Relaxed structures: amorphous Ge44As8Se31Te17

A learned potential made each cell by melting and quenching, and DFT then relaxed it at 0 K.

A cell of the glass, with its volume free (8 As, 44 Ge, 31 Se and 17 Te atoms), relaxed in r2SCAN+rVV10:
100
Lattice="14.1884 0 0 0 14.1884 0 0 0 14.1884" pbc="T T T"
Se 0.743 7.845 0.119
Ge 13.031 9.275 0.128
Ge 3.598 0.046 0.262
Te 14.133 1.103 0.38
Se 4.171 5.105 0.401
Te 7.154 10.32 0.9
Ge 5.632 8.171 1.011
Ge 9.114 1.739 1.073
Ge 6.362 5.715 1.283
As 5.877 13.825 1.314
As 6.61 2.008 1.384
Se 9.94 3.952 1.722
Ge 2.157 1.371 1.909
Se 13.498 4.645 2.128
Se 10.298 10.395 2.071
Ge 9.31 8.056 2.189
As 12.667 10.43 2.317
Ge 3.024 5.925 2.368
Te 3.616 8.849 2.633
Ge 9.69 13.978 2.706
Ge 1.545 3.905 2.951
Te 12.477 14.053 3.098
Ge 11.394 3.081 3.509
Ge 4.623 13.699 3.5
Te 2.049 13.475 3.556
Ge 7.152 2.509 3.681
Ge 7.454 5.009 3.842
Se 7.485 8.423 4.208
Ge 12.712 8.78 4.161
Se 0.39 7.361 4.344
Te 4.764 5.241 4.431
Se 10.639 7.583 4.41
Se 9.279 1.56 4.546
Ge 5.233 7.887 4.547
Te 5.595 11.5 4.607
Ge 7.883 12.964 4.755
Se 5.316 1.442 4.963
Ge 11.24 5.201 4.992
Se 1.024 3.798 5.319
Ge 12.38 13.811 5.643
Ge 13.645 5.573 5.698
Te 9.083 10.86 5.894
Se 12.951 9.96 6.284
Ge 7.949 4.512 6.386
Se 2.494 10.868 6.402
Ge 6.734 0.129 6.633
Ge 11.381 11.765 6.59
Se 0.409 13.592 6.718
Se 11.758 1.63 6.791
Se 2.687 7.387 7.02
Se 10.177 5.058 7.141
Ge 4.991 8.069 7.059
Ge 4.62 11.529 7.147
Ge 7.509 2.268 7.639
Ge 4.315 4.244 7.868
Se 4.827 13.707 8.009
Te 6.42 6.076 8.054
Ge 0.747 11.292 8.127
Te 13.576 6.075 8.247
Ge 13.507 0.897 8.259
As 5.536 9.859 8.671
Te 1.322 2.488 8.758
Ge 8.195 9.757 8.822
Ge 1.832 6.526 9.025
Ge 11.27 12.124 9.07
Se 5.653 2.591 9.245
Te 9.29 1.912 9.475
Te 8.677 12.434 9.493
Se 3.34 5.014 10.036
Se 2.209 12.39 9.982
Se 12.48 13.955 10.114
Ge 7.639 3.873 10.218
Se 10.67 6.477 10.344
Te 12.091 9.988 10.313
Ge 8.221 6.679 10.698
Se 1.346 8.081 10.779
Se 12.299 3.315 10.85
Ge 0.417 2.949 11.123
Se 8.368 9.132 11.39
Se 5.569 11.842 11.543
Ge 3.445 10.546 11.565
Ge 0.768 12.596 11.928
Ge 1.137 0.851 12.207
Se 3.514 1.152 12.338
Ge 0.205 6.619 12.304
Ge 11.869 6.314 12.375
Ge 8.892 12.147 12.365
Ge 12.908 11.146 12.511
As 7.231 3.332 12.615
Ge 6.481 9.944 12.601
Se 7.579 0.014 12.734
As 9.199 1.813 12.792
As 1.411 4.484 12.774
Se 4.767 8.285 12.911
As 11.49 3.942 13.068
Te 11.268 13.043 13.308
Te 8.142 5.686 13.356
Se 11.058 7.977 13.9
Te 2.42 11.789 13.945
Ge 13.687 3.716 14.169

A cell of the glass, with its volume free (8 As, 44 Ge, 31 Se and 17 Te atoms), relaxed in r2SCAN+rVV10:
100
Lattice="14.1041 0 0 0 14.1041 0 0 0 14.1041" pbc="T T T"
Se 7.466 5.936 0.266
Se 13.961 5.512 0.492
Ge 10.087 2.237 0.68
Ge 4.699 12.593 0.681
Ge 5.396 2.577 0.945
Ge 8.795 7.776 0.947
Se 13.828 10.056 0.917
Ge 4.469 7.215 1.224
Se 11.144 7.815 1.236
Ge 11.71 5.506 1.312
Te 2.291 13.44 1.335
Se 3.809 4.708 1.431
Se 6.739 13.574 1.515
Se 4.647 10.365 1.707
As 10.319 13.84 1.727
Ge 7.221 4.129 1.925
As 12.791 13.537 2.021
Te 13.687 1.938 2.059
Se 2.307 7.662 2.599
Se 10.145 11.313 2.606
Se 9.237 3.21 2.774
Ge 1.121 5.422 2.839
Ge 7.662 10.837 2.801
Se 8.134 8.274 3.236
Se 4.94 1.837 3.362
Ge 5.835 7.458 3.358
Ge 4.291 4.048 3.696
Ge 11.821 5.106 3.764
Se 13.469 6.783 3.946
Ge 4.43 10.789 4.11
Se 6.43 5.184 4.161
Ge 12.76 2.901 4.292
Te 1.751 10.774 4.423
As 12.916 13.11 4.466
Ge 10.993 11.553 4.849
As 5.687 12.872 4.787
Se 1.696 0.935 4.941
Te 8.981 0.578 4.956
Se 9.952 5.656 5.081
Ge 11.581 0.923 5.239
Ge 2.35 8.065 5.17
Ge 4.877 8.633 5.304
Se 11.233 9.244 5.293
As 7.417 11.224 5.435
Te 2.595 4.796 5.578
Ge 0.665 2.899 5.796
Ge 13.539 8.744 6.159
As 9.296 12.52 6.418
Ge 1.736 11.563 6.94
Ge 2.303 13.938 6.929
Ge 4.728 13.439 7.014
Te 6.713 2.987 7.111
Ge 6.385 9.446 7.186
Ge 10.814 6.219 7.274
Se 12.115 0.724 7.514
Se 13.058 6.77 7.646
Te 9.319 8.308 7.877
Te 13.669 10.812 8.135
Te 4.142 11.123 8.182
Ge 0.465 2.683 8.292
Se 5.417 6.413 8.3
Ge 5.585 1.101 8.532
Ge 10.023 1.586 8.573
Ge 10.378 4.191 8.627
Se 2.243 8.12 8.792
Se 1.201 0.478 8.937
Te 2.706 3.974 8.962
Ge 6.602 4.526 9.223
Ge 12.593 3.531 9.667
Te 7.657 0.088 9.775
Ge 4.321 7.865 10.017
Ge 7.274 10.779 9.979
Ge 8.85 7.203 10.24
Ge 1.482 10.121 10.178
Ge 3.898 1.849 10.325
As 8.759 4.77 10.418
Te 9.91 11.368 10.355
Te 11.533 1.532 10.926
Se 5.549 3.517 11.114
Se 13.654 5.058 11.267
Ge 1.884 4.355 11.437
Se 13.942 8.605 11.4
Se 10.772 7.457 11.582
Ge 6.678 12.551 11.641
Te 6.963 8.607 11.685
Te 3.396 6.367 12.173
Ge 10.45 9.717 12.274
Se 13.853 12.382 12.305
Se 4.511 13.177 12.454
Ge 12.85 10.251 12.826
Se 2.936 10.068 12.876
Te 1.983 2.325 12.979
Te 8.04 2.137 13.107
Ge 13.366 3.322 13.259
Ge 1.479 8.079 13.406
Ge 7.919 13.682 13.445
Se 10.712 4.342 13.614
Se 10.201 12.961 13.58
As 8.384 9.767 13.651
Ge 1.325 11.506 13.912

A cell of the glass, with its volume free (8 As, 44 Ge, 31 Se and 17 Te atoms), relaxed in r2SCAN+rVV10:
100
Lattice="13.9436 0 0 0 13.9436 0 0 0 13.9436" pbc="T T T"
Ge 1.21 9.717 0.446
Ge 7.111 9.731 0.417
Te 0.714 6.079 0.517
Se 8.982 8 0.744
Se 11.593 10.598 1.481
Se 4.554 12.384 1.516
Ge 5.049 1.322 1.649
Te 4.945 8.29 1.734
Ge 9.727 12.003 1.73
Ge 12.357 0.622 1.832
Se 5.845 4.036 1.758
Ge 8.273 3.75 2.046
Se 12.07 2.965 2.139
Ge 0.761 13.56 2.125
Ge 8.233 1.26 2.323
Te 11.485 6.38 2.697
Se 7.823 10.869 2.651
Ge 2.761 1.182 2.82
Ge 1.781 10.161 2.799
Ge 9.612 8.896 3.115
Te 2.047 3.752 3.233
Ge 4.242 10.54 3.189
Te 10.327 13.855 3.525
Se 1.238 7.976 3.577
Se 6.344 0.797 3.689
Se 0.29 11.821 3.699
Ge 9.212 5.354 3.761
Ge 13.523 3.413 4.006
Te 7.568 7.303 4.121
Ge 4.485 3.6 4.926
As 12.708 5.6 4.893
Se 3.303 13.913 4.855
Se 13.65 1.385 5.265
Te 4.209 6.483 5.303
Ge 10.506 4.883 5.837
Ge 1.138 8.355 5.926
Te 7.063 3.952 6.056
Ge 1.925 1.263 6.284
As 8.798 9.833 6.345
Te 6.234 10.434 6.276
Se 10.629 2.578 6.396
Se 12.845 8.885 6.401
Se 2.598 10.214 6.568
As 1.955 6.13 6.657
Ge 13.554 11.267 6.713
As 11.347 12.555 6.746
Se 7.774 0.144 6.826
Se 3.292 3.056 7.017
Ge 6.117 6.147 7.182
Ge 8.186 7.689 7.528
As 10.399 6.612 7.608
Ge 5.327 0.077 7.814
Se 13.74 4.024 8.009
Ge 8.271 2.389 8.075
As 10.047 11.039 8.184
Ge 12.591 0.125 8.45
Te 1.387 13.902 8.427
Ge 11.731 2.639 8.745
Ge 2.893 7.014 8.725
Ge 3.202 9.474 8.762
Ge 5.693 10.089 8.836
Ge 8.497 12.858 8.799
Se 4.872 5.807 9.231
Ge 13.586 10.899 9.231
Te 5.801 2.173 9.473
Ge 10.575 4.935 9.484
Te 7.614 8.686 9.963
Se 12.009 9.169 9.961
Te 6.104 12.426 9.96
Se 8.2 4.721 10.11
Ge 0.553 4.151 10.224
Te 9.656 0.667 10.333
Se 1.694 10.325 10.424
Se 2.723 3.065 10.533
Se 12.704 12.745 10.494
As 1.317 6.499 10.657
Ge 13.246 7.82 11.382
Se 12.944 2.849 11.459
Ge 7.673 2.406 11.567
Se 11.446 6.223 11.641
Ge 1.624 1.065 11.82
Se 4.069 0.222 12.089
Ge 8.23 6.39 12.087
Se 9.24 11.224 12.215
Se 4.483 10.281 12.262
Se 5.856 6.218 12.637
Ge 2.703 6.34 12.721
Ge 3.334 3.82 12.853
Ge 5.902 3.871 13.167
Ge 10.68 9.456 13.348
Ge 3.543 12.257 13.318
Ge 12.288 4.5 13.36
Se 11.725 0.387 13.465
Ge 9.616 13.137 13.509
Te 9.268 4.109 13.596
Ge 3.318 8.67 13.618
Te 0.844 12.215 13.569
Te 7.368 0.449 13.844
As 13.257 8.226 13.844
Se 1.644 2.523 13.923

A cell of the glass, with its volume free (8 As, 44 Ge, 31 Se and 17 Te atoms), relaxed in r2SCAN+rVV10:
100
Lattice="14.0444 0 0 0 14.0444 0 0 0 14.0444" pbc="T T T"
Te 8.749 9.511 0.197
Se 9.211 13.332 0.536
Se 5.664 11.869 0.677
Te 5.157 3.627 0.799
Ge 4.975 0.678 0.946
Se 12.372 10.962 0.94
Ge 2.277 4.552 1.018
Ge 11.196 8.81 1.281
Ge 12.572 5.845 1.631
Te 1.778 10.725 1.82
Ge 7.946 11.48 1.935
Se 13.824 3.782 1.952
As 8.426 3.243 2.274
Ge 5.092 8.611 2.268
Ge 4.3 10.928 2.438
Ge 10.275 0.156 2.509
As 10.731 2.544 2.476
Ge 7.107 1.03 2.635
Se 14.034 7.484 2.634
Te 10.367 5.942 3.074
Te 12.673 13.231 3.059
Se 2.406 1.212 3.25
Se 7.181 8.184 3.392
Te 3.574 6.899 3.554
Ge 4.761 3.679 3.949
Se 10.49 9.652 4.138
Se 8.636 13.779 4.142
As 5.236 12.09 4.337
Ge 13.563 4.031 4.355
Se 5.835 1.557 4.77
Se 6.786 4.682 4.801
Ge 13.679 6.541 4.848
Ge 11.35 2.936 4.852
Ge 5.838 6.863 4.921
Ge 11.948 11.382 4.88
Ge 3.773 0.055 5.01
Ge 1.363 2.478 4.98
Ge 11.291 7.475 5.137
Te 0.34 10.622 5.227
Ge 12.349 0.685 5.354
Se 4.637 10.169 5.649
As 10.93 13.018 6.435
Se 0.446 0.824 6.462
Te 2.997 3.735 6.626
Te 1.501 7.165 6.611
Te 9.323 6.305 6.666
Ge 10.276 3.603 7.134
Se 8.42 10.593 7.234
Te 5.612 6.829 7.518
Ge 4.071 1.209 7.568
Te 12.807 4.533 7.616
Se 11.713 8.965 7.569
Ge 5.99 10.63 7.566
Ge 0.324 11.073 7.795
Se 5.735 13.018 7.797
Se 2.449 12.046 7.863
Ge 0.019 8.647 8.19
Ge 12.325 12.417 8.362
Ge 8.918 0.623 8.614
Te 6.588 2.201 8.664
Ge 1.171 2.879 8.654
Ge 10.517 7.28 8.84
Ge 8.74 12.081 9.124
Se 12.901 0.5 9.346
Ge 6.039 8.935 9.383
Se 2.737 1.093 9.819
Ge 12.384 5.948 9.775
Se 2.275 4.842 10.14
Ge 3.102 11.531 10.113
As 10.964 11.502 10.213
Se 9.238 4.486 10.259
Te 3.498 8.929 10.32
Ge 5.176 13.225 10.3
Se 13.919 7.68 10.353
Se 9.263 8.384 10.513
Ge 6.977 3.722 10.752
Se 9.405 1.086 10.971
Te 7.007 11.344 11.042
Ge 11.348 13.807 11.06
Te 5.896 6.057 11.152
Ge 3.607 2.929 11.356
Te 0.745 11.385 11.455
Ge 8.498 6.354 11.559
As 12.424 4.4 11.688
Ge 0.62 0.131 11.889
Ge 0.804 4.832 12.06
Ge 4.776 10.121 12.755
Se 6.387 0.537 12.942
Se 12.15 8.295 12.997
Se 12.399 0.062 13.14
Se 1.664 2.84 13.123
Ge 6.929 2.822 13.08
Ge 11.59 6.068 13.378
Ge 2.591 11.434 13.443
Ge 10.604 11.435 13.369
Se 1.498 6.445 13.601
Se 2.558 13.815 13.583
As 9.191 3.285 13.919
As 9.145 5.843 13.916
Se 4.936 8.013 14.03

A cell of the glass, with its volume free (8 As, 44 Ge, 31 Se and 17 Te atoms), relaxed in r2SCAN+rVV10:
100
Lattice="14.0694 0 0 0 14.0694 0 0 0 14.0694" pbc="T T T"
Ge 12.185 0.553 0.113
Ge 2.339 14.002 0.366
Ge 5.182 3.812 0.74
Se 4.419 12.987 0.688
Ge 10.661 9.042 0.759
Ge 9.639 4.106 0.904
As 3.043 5.081 0.983
As 3.352 9.403 0.967
As 0.88 9.968 1.073
Se 7.958 13.799 1.073
Te 7.236 5.583 1.206
Se 10.87 11.509 1.287
Se 0.423 6.962 1.888
Ge 13.241 13.126 2.031
Ge 7.981 1.93 2.447
Ge 12.383 8.037 2.523
Ge 8.904 11.994 2.498
Te 1.301 0.824 2.625
Te 5.045 2.034 2.652
Te 7.128 10.117 2.652
As 11.215 5.918 2.798
Se 10.924 2.208 2.969
Ge 9.006 6.972 3.043
Te 4.144 8.371 3.225
As 3.566 5.733 3.297
Se 0.541 10.946 3.268
Ge 11.683 0.079 3.784
Ge 1.198 6.164 3.984
Se 4.061 12.271 4.423
As 8.711 9.04 4.483
Ge 1.735 12.825 4.498
Se 7.775 0.775 4.599
Ge 9.518 13.209 4.562
Ge 5.012 3.874 4.712
Se 8.068 5.409 4.765
Se 14.041 4.377 4.961
Ge 11.71 5.069 5.009
Ge 12.704 8.749 4.969
Ge 10.353 2.903 5.423
Te 2.874 2.423 5.543
Se 12.491 11.016 5.731
Te 1.113 8.094 5.789
Te 12.676 1.319 5.912
Ge 7.344 7.444 5.882
Te 4.775 7.013 6.318
Te 11.308 7.168 6.602
Ge 4.585 13.06 6.676
Ge 6.159 1.757 6.792
Se 6.05 10.995 6.918
Ge 9.431 12.884 7.006
Ge 3.9 9.67 7.067
Ge 0.598 13.402 7.231
Se 7.335 3.863 7.724
Ge 13.911 6.442 7.788
Ge 11.337 0.126 7.859
Ge 2.867 3.09 8.02
Se 9.376 10.815 7.997
Ge 11.88 10.393 8.098
Se 7.519 13.995 8.117
Se 7.84 7.776 8.188
Se 2.477 12.052 8.212
Se 2.628 5.322 8.739
Te 0.722 1.793 8.796
Ge 5.605 6.886 8.962
Se 12.778 12.673 9.005
Se 4.638 1.709 9.082
Te 10.73 2.284 9.213
Te 0.043 8.576 9.42
Ge 6.483 10.431 9.391
Se 4.337 9.064 9.494
Ge 6.625 3.025 9.776
Ge 8.446 1.212 10.019
Se 10.57 7.415 10.211
Se 13.361 4.786 10.274
Ge 2.811 13.017 10.469
Te 5.41 12.779 10.788
Ge 1.679 4.747 11.038
Ge 0.945 0.583 11.219
Ge 10.786 9.843 11.218
As 5.379 4.354 11.398
Te 9.134 13.151 11.39
Ge 12.951 7.117 11.507
Ge 11.373 3.852 11.719
Te 1.93 7.367 11.753
Se 2.187 11.121 11.97
Ge 9.139 7.047 12.083
Se 12.942 12.896 12.542
Ge 6.901 5.96 12.629
Se 8.702 9.334 12.601
Te 2.525 2.162 12.845
As 5.268 2.317 12.827
Se 5.616 7.939 12.846
Se 8.763 2.605 12.981
Ge 4.581 11.198 13.014
Se 12.393 9.387 13.091
Se 12.848 2.733 13.37
Ge 9.723 0.48 13.534
Se 10.725 5.916 13.511
Ge 3.494 7.205 13.822
Ge 0.799 12.145 13.807

A cell of the glass, with its volume free (8 As, 44 Ge, 31 Se and 17 Te atoms), relaxed in r2SCAN+rVV10:
100
Lattice="14.0805 0 0 0 14.0805 0 0 0 14.0805" pbc="T T T"
Ge 3.246 8.233 0.015
Te 1.538 2.077 0.143
Se 7.417 10.002 0.226
Ge 1.749 13.506 0.215
Ge 4.187 12.845 0.711
Ge 9.56 5.233 0.754
Ge 4.663 6.237 0.822
Se 2.038 10.068 0.957
Te 7.868 3.279 1.101
Se 13.553 4.593 1.375
Ge 9.556 9.852 1.39
Ge 13.177 1.897 1.528
Te 13.608 13.088 1.62
Ge 4.781 3.917 1.847
Se 6.644 7.014 1.85
Ge 6.944 11.99 1.84
Se 9.535 12.052 2.315
Ge 2.797 2.484 2.525
Se 11.054 1.605 2.733
Ge 10.555 6.467 2.701
Ge 13.133 6.758 2.683
Te 2.251 6.784 3.24
Te 4.169 0.336 3.279
Se 9.446 8.504 3.326
Se 5.752 10.135 3.321
Ge 2.339 9.666 3.418
Ge 7.761 3.537 3.723
Se 13.948 10.092 3.823
Ge 5.438 7.285 3.999
Ge 0.654 13.794 3.996
Te 0.741 2.378 4.151
Te 5.345 4.411 4.444
Se 7.703 1.289 4.526
Te 9.945 4.737 4.711
Ge 2.732 12.64 4.8
Se 13.091 5.625 4.94
As 11.734 1.693 5.002
Ge 0.956 6.841 5.466
Te 12.664 13.332 5.51
Ge 5.873 10.456 5.639
Ge 7.302 7.173 5.899
Ge 0.119 9.111 5.931
Ge 9.54 1.122 6.019
Se 8.136 9.545 6.154
Se 5.766 12.738 6.269
Se 9.457 12.861 6.407
Se 12.019 8.62 6.763
Se 2.473 0.021 6.882
Se 4.265 9.195 6.879
Ge 8.76 5.562 7.126
Se 2.139 6.059 7.383
Se 1.339 10.366 7.522
As 7.378 3.512 7.619
As 11.636 10.861 7.604
Ge 5.876 7.654 7.841
Te 13.826 2.745 7.854
Ge 2.412 3.494 7.995
As 9.551 2.41 8.099
Ge 7.644 12.884 8.096
Ge 0.079 14.049 8.264
Ge 12.114 6.147 8.407
Ge 4.095 12.838 8.372
Ge 8.142 10.386 8.482
Se 5.004 5.74 8.981
Ge 13.701 11.266 8.991
Se 4.987 1.022 9.204
Ge 0.56 6.345 9.399
Ge 9.462 0.253 9.47
Ge 9.045 6.346 9.609
As 10.322 10.369 9.591
Se 6.846 8.81 9.715
As 12.038 0.548 9.842
As 7.024 4.656 9.783
Ge 11.174 8.072 9.952
Se 1.372 0.909 10.424
Se 1.792 4.375 10.365
Te 10.866 4.407 10.358
Ge 1.871 8.157 10.588
Ge 13.498 2.548 10.652
Se 2.366 11.626 10.788
Te 13.58 9.369 10.95
Ge 5.953 0.354 11.246
Se 6.201 12.027 11.215
Te 12.432 12.762 11.53
Te 8.358 1.385 11.722
Ge 0.976 13.179 11.928
As 12.478 5.69 12.081
Ge 10.856 7.535 12.363
Se 4.687 9.088 12.378
Ge 8.494 11.392 12.43
Ge 4.11 11.418 12.541
Se 5.171 5.732 12.591
Ge 2.871 4.846 12.666
Se 1.479 7.008 12.839
Se 8.728 6.675 13.08
Te 4.729 1.104 13.437
Se 11.854 2.021 13.486
Ge 11.723 4.351 13.932
Te 11.622 9.529 13.931
Te 9 13.61 13.949
